Relaxed structures from a DFT study of Si on Ga's site next to a vacancy of As in GaAs (F-43m)

They can include metastable forms and reference structures, such as a clean host or a free molecule. Learned potentials proposed many of the starting structures, and made any amorphous part.

A periodic cell (As107Ga107Si, charge +2), relaxed in HSE06:
215
Lattice="0 0 -17.0037 17.0042 0 0 0 -17.0043 0" pbc="T T T"
Ga 11.331 -17 -16.999
Ga 2.78 -14.174 -16.984
Ga 8.507 -14.17 -17.001
Ga 14.185 -14.185 -16.977
Ga 5.658 -11.347 -16.999
Ga 11.348 -11.348 -17.001
Ga 17 -11.331 -16.999
Ga 2.842 -8.521 -16.992
Ga 8.51 -8.51 -16.996
Ga 14.17 -8.507 -17.001
Ga 5.693 -5.693 -16.985
Ga 11.347 -5.658 -16.999
Ga 8.521 -2.842 -16.992
Ga 14.175 -2.78 -16.984
Ga 3.069 -3.069 -16.749
As 1.319 -15.663 -15.666
As 15.663 -1.319 -15.667
As 7.085 -15.584 -15.583
As 12.744 -15.584 -15.583
As 4.231 -12.77 -15.587
As 9.918 -12.752 -15.586
As 15.583 -12.744 -15.583
As 1.416 -9.923 -15.582
As 7.08 -9.926 -15.587
As 12.752 -9.918 -15.585
As 4.251 -7.091 -15.583
As 9.926 -7.08 -15.587
As 15.584 -7.086 -15.583
As 1.373 -4.271 -15.559
As 7.09 -4.251 -15.583
As 12.77 -4.231 -15.587
As 4.271 -1.373 -15.559
As 9.923 -1.416 -15.582
Ga 2.778 -16.983 -14.177
Ga 14.189 -16.978 -14.188
Ga 5.661 -14.169 -14.169
Ga 11.331 -14.164 -14.163
Ga 16.978 -14.189 -14.188
Ga 2.83 -11.341 -14.165
Ga 8.501 -11.336 -14.168
Ga 14.164 -11.331 -14.163
Ga -0.001 -8.507 -14.169
Ga 5.674 -8.51 -14.162
Ga 11.336 -8.501 -14.168
Ga 8.51 -5.674 -14.162
Ga 14.169 -5.661 -14.169
Ga 11.341 -2.83 -14.165
Ga 16.983 -2.778 -14.177
Ga 8.507 0.001 -14.169
Ga 2.848 -5.692 -14.142
Ga 5.692 -2.848 -14.142
As 4.23 -15.588 -12.771
As 9.918 -15.586 -12.752
As 1.411 -12.774 -12.774
As 7.082 -12.756 -12.755
As 12.75 -12.75 -12.751
As 4.249 -9.924 -12.753
As 9.918 -9.918 -12.753
As 15.586 -9.918 -12.752
As 7.087 -7.087 -12.751
As 12.756 -7.082 -12.755
As 9.923 -4.249 -12.753
As 15.588 -4.231 -12.771
As 12.774 -1.411 -12.774
As 15.583 -15.583 -12.744
As 1.41 -7.092 -12.747
As 4.252 -4.252 -12.745
As 1.414 -1.414 -12.745
As 7.092 -1.41 -12.747
Ga 5.656 -17.002 -11.346
Ga 11.347 -17.002 -11.347
Ga 16.999 -16.999 -11.331
Ga 2.83 -14.167 -11.341
Ga 8.501 -14.169 -11.335
Ga 14.163 -14.163 -11.33
Ga 5.67 -11.337 -11.335
Ga 11.334 -11.334 -11.334
Ga 17.002 -11.347 -11.347
Ga 2.837 -8.508 -11.332
Ga 8.505 -8.505 -11.333
Ga 14.169 -8.501 -11.335
Ga 5.675 -5.675 -11.33
Ga 11.337 -5.67 -11.335
Ga 17.001 -5.657 -11.346
Ga 2.834 -2.834 -11.331
Ga 8.508 -2.837 -11.332
Ga 14.167 -2.83 -11.341
As 1.415 -15.582 -9.923
As 7.078 -15.588 -9.925
As 12.75 -15.585 -9.919
As 4.248 -12.755 -9.923
As 9.918 -12.753 -9.919
As 15.585 -12.75 -9.919
As 1.413 -9.925 -9.926
As 7.085 -9.92 -9.919
As 12.753 -9.918 -9.919
As 4.251 -7.087 -9.918
As 9.92 -7.085 -9.919
As 15.588 -7.078 -9.925
As 1.416 -4.252 -9.923
As 7.087 -4.251 -9.918
As 12.754 -4.248 -9.923
As 4.252 -1.416 -9.923
As 9.925 -1.413 -9.926
As 15.582 -1.415 -9.923
Ga 2.84 -16.994 -8.519
Ga 8.507 -16.998 -8.507
Ga 14.169 -17.002 -8.508
Ga 5.672 -14.165 -8.507
Ga 11.335 -14.168 -8.501
Ga 17.002 -14.169 -8.508
Ga 2.836 -11.334 -8.507
Ga 8.504 -11.335 -8.503
Ga 14.168 -11.335 -8.501
Ga 5.671 -8.504 -8.503
Ga 11.335 -8.504 -8.503
Ga 16.998 -8.507 -8.507
Ga 2.833 -5.67 -8.508
Ga 8.504 -5.671 -8.503
Ga 14.165 -5.672 -8.507
Ga 5.67 -2.833 -8.508
Ga 11.334 -2.836 -8.507
Ga 16.994 -2.84 -8.519
As 4.248 -15.585 -7.088
As 9.923 -15.588 -7.08
As 15.581 -15.581 -7.088
As 7.086 -12.753 -7.087
As 12.754 -12.754 -7.083
As 1.408 -12.747 -7.092
As 4.251 -9.92 -7.087
As 9.919 -9.919 -7.085
As 15.587 -9.923 -7.08
As 1.42 -7.088 -7.088
As 7.085 -7.085 -7.085
As 12.753 -7.086 -7.087
As 4.253 -4.254 -7.089
As 9.919 -4.251 -7.087
As 15.585 -4.248 -7.088
As 1.416 -1.416 -7.114
As 7.088 -1.42 -7.088
As 12.747 -1.408 -7.092
Ga 5.685 -16.987 -5.684
Ga 11.345 -17 -5.658
Ga 8.507 -14.164 -5.672
Ga 14.168 -14.168 -5.662
Ga 2.846 -14.143 -5.69
Ga 5.674 -11.332 -5.673
Ga 11.336 -11.336 -5.669
Ga 17 -11.345 -5.658
Ga 2.833 -8.509 -5.67
Ga 8.503 -8.503 -5.67
Ga 14.164 -8.507 -5.672
Ga 5.67 -5.67 -5.67
Ga 11.332 -5.674 -5.673
Ga 16.987 -5.685 -5.684
Ga 2.825 -2.825 -5.711
Ga 8.509 -2.833 -5.67
Ga 14.144 -2.846 -5.69
Ga 0.008 -0.008 -5.712
As 1.37 -15.56 -4.27
As 4.25 -12.747 -4.251
As 1.416 -9.923 -4.253
As 7.087 -9.919 -4.251
As 4.254 -7.09 -4.254
As 9.919 -7.087 -4.251
As 1.452 -4.257 -4.255
As 7.09 -4.254 -4.254
As 12.746 -4.25 -4.251
As 4.256 -1.452 -4.255
As 9.923 -1.416 -4.253
As 15.56 -1.37 -4.27
As 7.088 -15.585 -4.249
As 12.768 -15.586 -4.233
As 9.922 -12.753 -4.249
As 15.586 -12.768 -4.233
As 12.753 -9.922 -4.249
As 15.585 -7.088 -4.249
Ga 3.041 -16.765 -3.045
Ga 16.765 -3.041 -3.045
Ga 8.52 -16.994 -2.84
Ga 14.174 -16.981 -2.781
Ga 11.341 -14.165 -2.83
Ga 16.981 -14.174 -2.781
Ga 5.688 -14.146 -2.846
Ga 2.834 -11.331 -2.834
Ga 8.507 -11.334 -2.835
Ga 14.165 -11.341 -2.83
Ga 5.671 -8.509 -2.832
Ga 11.334 -8.508 -2.835
Ga 16.994 -8.52 -2.84
Ga 2.825 -5.714 -2.825
Ga 8.509 -5.671 -2.831
Ga 14.146 -5.688 -2.846
Ga 5.713 -2.825 -2.824
Ga 11.331 -2.834 -2.834
As 4.268 -4.268 -1.452
As 4.266 -15.564 -1.372
As 9.923 -15.582 -1.416
As 12.772 -12.772 -1.411
As 1.413 -12.744 -1.416
As 7.09 -12.749 -1.409
As 4.253 -9.924 -1.416
As 9.926 -9.926 -1.412
As 15.582 -9.923 -1.416
As 1.418 -7.117 -1.417
As 7.093 -7.093 -1.42
As 12.749 -7.09 -1.409
As 9.924 -4.253 -1.416
As 15.564 -4.267 -1.372
As 7.117 -1.418 -1.417
As 12.744 -1.413 -1.416
As 15.659 -15.659 -1.32
Si 0.193 -0.193 -0.204
Ga 0.011 -5.712 -0.011
Ga 5.712 -0.011 -0.011

A periodic cell (As107Ga107Si, charge +2), relaxed in HSE06:
215
Lattice="0 0 -17.0037 17.0042 0 0 0 -17.0043 0" pbc="T T T"
Ga 8.499 -14.231 -16.98
Ga 14.154 -14.167 -16.992
Ga 11.328 -11.351 -16.999
Ga 16.983 -11.317 -16.987
Ga 2.829 -8.488 -16.992
Ga 8.505 -8.5 -16.999
Ga 14.165 -8.499 -16.997
Ga 0.013 -5.662 -16.999
Ga 5.676 -5.677 -16.996
Ga 11.325 -5.659 -17.001
Ga 2.893 -2.833 -16.98
Ga 8.486 -2.82 -16.977
Ga 14.166 -2.838 -16.999
Ga 11.343 -0.01 -16.996
Ga 2.61 -13.948 -16.75
As 7.011 -15.689 -15.661
As 4.35 -1.345 -15.661
As 1.401 -15.638 -15.558
As 12.751 -15.592 -15.581
As 9.903 -12.777 -15.585
As 15.584 -12.757 -15.584
As 4.3 -12.739 -15.558
As 1.419 -9.918 -15.584
As 7.09 -9.921 -15.582
As 12.748 -9.928 -15.587
As 4.254 -7.085 -15.581
As 9.922 -7.088 -15.584
As 15.594 -7.082 -15.587
As 7.091 -4.263 -15.581
As 12.754 -4.256 -15.584
As 1.438 -4.237 -15.585
As 9.929 -1.425 -15.581
As 15.587 -1.424 -15.582
Ga 5.692 -14.231 -14.173
Ga 11.333 -14.179 -14.164
Ga 8.505 -11.347 -14.167
Ga 14.165 -11.335 -14.163
Ga 5.673 -8.5 -14.168
Ga 11.338 -8.506 -14.167
Ga 17.001 -8.499 -14.163
Ga 2.84 -5.667 -14.164
Ga 8.51 -5.677 -14.162
Ga 14.172 -5.672 -14.167
Ga 0.009 -2.839 -14.167
Ga 5.695 -2.82 -14.186
Ga 11.343 -2.844 -14.162
Ga 2.893 -0.026 -14.173
Ga 8.486 -0.029 -14.186
Ga 14.166 -0.006 -14.168
Ga 16.984 -14.161 -14.143
Ga 2.823 -11.318 -14.143
As 9.9 -15.597 -12.772
As 7.087 -12.777 -12.769
As 12.75 -12.759 -12.753
As 9.918 -9.925 -12.754
As 15.586 -9.92 -12.752
As 1.42 -7.084 -12.753
As 7.088 -7.088 -12.75
As 12.755 -7.089 -12.752
As 15.591 -4.252 -12.754
As 4.258 -4.234 -12.772
As 1.438 -1.421 -12.769
As 12.754 -1.422 -12.75
As 4.255 -15.594 -12.742
As 15.583 -15.599 -12.747
As 1.418 -12.757 -12.745
As 4.26 -9.916 -12.747
As 9.923 -4.257 -12.749
As 7.091 -1.425 -12.743
Ga 2.836 -14.174 -11.33
Ga 8.508 -14.179 -11.339
Ga 14.166 -14.172 -11.332
Ga 5.673 -11.351 -11.345
Ga 11.337 -11.338 -11.335
Ga 16.999 -11.333 -11.331
Ga 2.834 -8.5 -11.332
Ga 8.505 -8.506 -11.334
Ga 14.169 -8.503 -11.333
Ga 0 -5.671 -11.335
Ga 5.671 -5.659 -11.347
Ga 11.34 -5.674 -11.333
Ga 2.84 -2.842 -11.339
Ga 8.51 -2.844 -11.329
Ga 14.172 -2.839 -11.334
Ga 0.013 -0.007 -11.345
Ga 5.676 -0.01 -11.329
Ga 11.325 -0.005 -11.347
As 1.416 -15.591 -9.922
As 7.091 -15.592 -9.921
As 12.747 -15.595 -9.926
As 4.253 -12.755 -9.922
As 9.919 -12.759 -9.922
As 15.586 -12.756 -9.919
As 1.417 -9.92 -9.919
As 7.085 -9.928 -9.924
As 12.753 -9.922 -9.919
As 4.257 -7.081 -9.925
As 9.92 -7.089 -9.917
As 15.588 -7.087 -9.919
As 1.42 -4.253 -9.922
As 7.088 -4.256 -9.918
As 12.755 -4.254 -9.918
As 4.254 -1.425 -9.921
As 9.922 -1.422 -9.918
As 15.594 -1.419 -9.924
Ga 5.68 -14.167 -8.519
Ga 11.34 -14.172 -8.507
Ga 17.003 -14.175 -8.508
Ga 2.836 -11.336 -8.508
Ga 8.509 -11.335 -8.507
Ga 14.17 -11.337 -8.503
Ga -0.001 -8.504 -8.503
Ga 5.675 -8.499 -8.508
Ga 11.339 -8.503 -8.503
Ga 2.834 -5.674 -8.507
Ga 8.505 -5.672 -8.5
Ga 14.169 -5.673 -8.503
Ga 5.673 -2.838 -8.506
Ga 11.338 -2.839 -8.5
Ga 17.001 -2.843 -8.507
Ga 2.829 -0.014 -8.519
Ga 8.504 -0.006 -8.506
Ga 14.165 -0.009 -8.507
As 4.251 -15.589 -7.114
As 9.925 -15.599 -7.09
As 15.582 -15.586 -7.09
As 1.414 -12.752 -7.089
As 7.088 -12.757 -7.088
As 12.753 -12.756 -7.087
As 4.247 -9.916 -7.091
As 9.92 -9.92 -7.086
As 15.587 -9.921 -7.085
As 1.417 -7.087 -7.087
As 7.085 -7.082 -7.079
As 12.753 -7.087 -7.085
As 4.26 -4.259 -7.09
As 9.918 -4.252 -7.082
As 15.586 -4.254 -7.086
As 1.419 -1.422 -7.088
As 7.09 -1.424 -7.085
As 12.748 -1.419 -7.079
Ga 5.659 -16.997 -5.712
Ga 2.844 -14.182 -5.711
Ga 8.529 -14.161 -5.688
Ga 14.164 -14.175 -5.67
Ga 5.685 -11.317 -5.689
Ga 11.341 -11.333 -5.673
Ga 17.002 -11.336 -5.67
Ga 2.836 -8.498 -5.67
Ga 8.509 -8.499 -5.671
Ga 14.17 -8.504 -5.669
Ga 5.673 -5.662 -5.655
Ga 11.337 -5.671 -5.668
Ga 16.999 -5.675 -5.673
Ga 2.823 -2.863 -5.688
Ga 8.505 -2.839 -5.659
Ga 14.165 -2.843 -5.671
Ga 11.328 -0.007 -5.655
Ga 16.983 -0.019 -5.689
As 1.407 -15.556 -4.262
As 7.114 -15.638 -4.267
As 12.75 -15.591 -4.252
As 15.583 -12.752 -4.254
As 4.218 -12.744 -4.262
As 1.414 -9.917 -4.254
As 12.753 -9.92 -4.251
As 4.253 -7.084 -4.252
As 15.586 -7.087 -4.251
As 4.3 -1.448 -4.267
As 9.927 -12.757 -4.25
As 7.088 -9.918 -4.249
As 9.919 -7.084 -4.248
As 1.419 -4.261 -4.25
As 12.75 -4.253 -4.248
As 7.087 -4.237 -4.23
As 9.903 -1.421 -4.23
As 15.585 -1.422 -4.249
Ga 5.922 -13.948 -3.058
Ga 2.611 -0.255 -3.057
Ga 11.342 -14.174 -2.832
Ga 16.961 -14.182 -2.825
Ga 2.843 -11.295 -2.825
Ga 8.529 -11.318 -2.846
Ga 14.164 -11.336 -2.832
Ga 5.68 -8.488 -2.84
Ga 11.34 -8.5 -2.835
Ga 17.002 -8.498 -2.832
Ga 2.836 -5.676 -2.832
Ga 8.508 -5.667 -2.828
Ga 14.166 -5.674 -2.835
Ga 16.984 -2.863 -2.845
Ga 5.692 -2.833 -2.776
Ga 11.333 -2.842 -2.828
Ga 8.499 -0.026 -2.776
Ga 14.154 -0.014 -2.84
As 1.406 -12.744 -1.45
As 9.93 -15.594 -1.413
As 15.558 -15.589 -1.417
As 12.75 -12.755 -1.416
As 7.114 -12.739 -1.369
As 4.251 -9.892 -1.417
As 9.925 -9.916 -1.408
As 15.582 -9.916 -1.421
As 1.416 -7.084 -1.416
As 7.091 -7.085 -1.414
As 12.747 -7.081 -1.412
As 4.256 -4.264 -1.413
As 15.583 -4.259 -1.408
As 9.9 -4.234 -1.41
As 1.401 -1.448 -1.369
As 12.751 -1.425 -1.414
As 7.011 -1.345 -1.318
Si 5.469 -16.808 -0.199
Ga 16.961 -16.997 -0.009
Ga 5.659 -11.294 -0.009

A periodic cell (As107Ga107Si, charge +1, net moment 1 μB), relaxed in HSE06:
215
Lattice="0 0 -17.0037 17.0042 0 0 0 -17.0043 0" pbc="T T T"
Ga 0.023 -16.951 -16.995
Si 5.675 -16.998 -16.998
Ga 5.696 -11.304 -16.977
Ga 8.515 -8.495 -17
Ga 5.678 -5.689 -16.994
Ga 11.346 -5.661 -16.999
Ga 8.522 -2.854 -16.956
As 1.599 -15.527 -15.775
As 4.269 -12.781 -15.655
As 7.068 -15.65 -15.605
As 12.757 -15.584 -15.589
As 9.899 -12.769 -15.587
As 15.607 -12.761 -15.605
As 1.426 -9.923 -15.599
As 7.102 -9.892 -15.571
As 12.756 -9.932 -15.592
As 4.251 -7.09 -15.584
As 9.936 -7.084 -15.584
As 15.597 -7.083 -15.594
As 7.098 -4.276 -15.575
As 1.437 -4.229 -15.59
As 12.771 -4.243 -15.589
As 4.326 -1.395 -15.611
As 9.943 -1.423 -15.579
As 15.611 -1.393 -15.598
Ga 0.098 -14.178 -14.269
Ga 2.849 -16.958 -14.226
Ga 14.185 -16.995 -14.175
Ga 5.651 -14.173 -14.194
Ga 11.335 -14.172 -14.176
Ga 2.84 -11.366 -14.211
Ga 8.505 -11.334 -14.168
Ga 14.183 -11.347 -14.178
Ga 0.007 -8.507 -14.178
Ga 5.673 -8.495 -14.158
Ga 11.348 -8.511 -14.168
Ga 2.84 -5.667 -14.174
Ga 8.522 -5.685 -14.15
Ga 14.181 -5.669 -14.173
Ga 5.717 -2.854 -14.151
Ga 0.01 -2.819 -14.176
Ga 11.359 -2.84 -14.157
Ga 8.521 -0.042 -14.152
As 4.257 -15.586 -12.762
As 9.914 -15.586 -12.758
As 15.641 -15.571 -12.811
As 1.432 -12.762 -12.776
As 7.085 -12.769 -12.774
As 12.755 -12.757 -12.761
As 4.254 -9.94 -12.777
As 15.59 -9.921 -12.762
As 1.422 -7.085 -12.761
As 12.76 -7.084 -12.755
As 4.254 -4.245 -12.758
As 15.597 -4.242 -12.762
As 1.446 -1.392 -12.794
As 12.767 -1.406 -12.753
As 9.924 -9.923 -12.749
As 7.089 -7.084 -12.737
As 9.929 -4.249 -12.744
As 7.094 -1.423 -12.73
Ga 0.014 -16.995 -11.364
Ga 14.192 -14.174 -11.364
Ga 0.004 -11.344 -11.355
Ga 2.839 -8.514 -11.353
Ga 2.84 -2.816 -11.352
Ga 5.668 -16.997 -11.332
Ga 2.84 -14.169 -11.343
Ga 8.497 -14.172 -11.338
Ga 5.669 -11.347 -11.348
Ga 11.339 -11.342 -11.333
Ga 8.505 -8.511 -11.325
Ga 14.173 -8.505 -11.34
Ga 0.004 -5.666 -11.344
Ga 5.674 -5.661 -11.326
Ga 11.343 -5.672 -11.33
Ga 8.516 -2.84 -11.314
Ga 14.177 -2.832 -11.338
Ga 11.336 0 -11.337
As 1.418 -15.583 -9.929
As 7.083 -15.584 -9.915
As 12.748 -15.577 -9.925
As 4.25 -12.753 -9.923
As 9.912 -12.757 -9.918
As 15.587 -12.753 -9.931
As 1.417 -9.923 -9.933
As 7.08 -9.932 -9.917
As 12.751 -9.918 -9.922
As 4.253 -7.093 -9.925
As 9.917 -7.084 -9.913
As 15.587 -7.08 -9.927
As 1.42 -4.237 -9.937
As 7.084 -4.243 -9.902
As 12.754 -4.245 -9.919
As 4.251 -1.41 -9.92
As 9.92 -1.406 -9.906
As 15.595 -1.403 -9.935
Ga 2.833 -16.997 -8.509
Ga 8.497 -16.995 -8.487
Ga 0 -14.167 -8.513
Ga 5.663 -14.167 -8.502
Ga 11.309 -14.174 -8.481
Ga 2.833 -11.332 -8.509
Ga 8.495 -11.347 -8.49
Ga 14.163 -11.34 -8.51
Ga 5.665 -8.511 -8.494
Ga 11.333 -8.505 -8.499
Ga 17.001 -8.504 -8.516
Ga 2.83 -5.664 -8.52
Ga 8.5 -5.669 -8.492
Ga 14.167 -5.669 -8.506
Ga 5.667 -2.815 -8.491
Ga 11.335 -2.832 -8.496
Ga 16.999 -2.831 -8.516
Ga 14.16 0.001 -8.513
As 4.243 -15.582 -7.086
As 15.575 -15.577 -7.098
As 7.068 -12.761 -7.065
As 12.742 -12.753 -7.085
As 1.408 -12.744 -7.093
As 4.246 -9.931 -7.073
As 9.911 -9.921 -7.083
As 15.577 -9.915 -7.096
As 1.412 -7.077 -7.103
As 7.079 -7.083 -7.076
As 12.746 -7.08 -7.086
As 4.255 -4.252 -7.09
As 9.911 -4.242 -7.076
As 15.58 -4.242 -7.093
As 1.415 -1.413 -7.094
As 7.074 -1.393 -7.062
As 12.738 -1.403 -7.078
As 9.862 -15.571 -7.032
Ga 11.309 -16.995 -5.655
Ga 14.16 -14.167 -5.669
Ga 2.851 -14.135 -5.685
Ga 11.318 -11.344 -5.665
Ga 16.996 -11.323 -5.677
Ga 2.83 -8.49 -5.685
Ga 8.495 -8.507 -5.662
Ga 14.157 -8.504 -5.672
Ga 5.667 -5.659 -5.655
Ga 11.328 -5.666 -5.665
Ga 16.99 -5.672 -5.683
Ga 2.814 -2.853 -5.687
Ga 8.497 -2.819 -5.659
Ga 14.157 -2.831 -5.674
Ga 16.976 -0.01 -5.697
Ga 5.678 -16.951 -5.646
Ga 8.403 -14.178 -5.57
Ga 5.66 -11.354 -5.64
As 12.744 -15.583 -4.25
As 1.382 -15.536 -4.286
As 15.58 -12.744 -4.261
As 1.396 -9.884 -4.273
As 12.739 -9.923 -4.252
As 4.251 -7.087 -4.255
As 15.57 -7.077 -4.257
As 1.412 -4.261 -4.257
As 4.281 -1.43 -4.262
As 15.579 -1.413 -4.254
As 4.23 -12.766 -4.204
As 9.897 -12.762 -4.236
As 7.074 -9.923 -4.243
As 9.912 -7.085 -4.247
As 7.082 -4.229 -4.232
As 12.736 -4.237 -4.248
As 9.879 -1.392 -4.223
As 6.898 -15.526 -4.07
Ga 2.607 -0.194 -3.062
Ga 2.8 -11.303 -2.869
Ga 16.986 -2.853 -2.855
Ga 8.447 -16.958 -2.82
Ga 14.164 -16.997 -2.836
Ga 11.33 -14.169 -2.829
Ga 16.988 -14.135 -2.818
Ga 8.462 -11.366 -2.829
Ga 14.164 -11.332 -2.836
Ga 5.659 -8.506 -2.826
Ga 11.32 -8.514 -2.83
Ga 16.988 -8.49 -2.839
Ga 2.826 -5.685 -2.843
Ga 8.499 -5.667 -2.829
Ga 14.153 -5.664 -2.839
Ga 5.658 -2.841 -2.789
Ga 11.321 -2.816 -2.829
Ga 5.298 -14.232 -2.483
As 9.911 -15.586 -1.412
As 15.587 -15.582 -1.425
As 1.464 -12.766 -1.44
As 7.017 -12.782 -1.4
As 12.75 -12.753 -1.419
As 4.248 -9.928 -1.421
As 9.895 -9.94 -1.414
As 15.6 -9.931 -1.422
As 1.414 -7.087 -1.418
As 7.089 -7.09 -1.418
As 12.748 -7.093 -1.416
As 4.254 -4.281 -1.415
As 15.583 -4.252 -1.414
As 9.915 -4.245 -1.415
As 1.406 -1.43 -1.388
As 12.753 -1.41 -1.418
As 7.063 -1.395 -1.344
Ga 3.185 -14.232 -0.37
Ga 11.341 -16.997 -0.001
Ga 8.479 -14.172 -0.018
Ga 14.171 -14.167 -0.005
Ga 0.029 -11.354 -0.009
Ga 11.325 -11.347 0
Ga 2.843 -8.506 -0.01
Ga 14.179 -8.511 -0.004
Ga 0.014 -5.659 -0.002
Ga 2.88 -2.841 -0.011
Ga 14.182 -2.815 -0.002
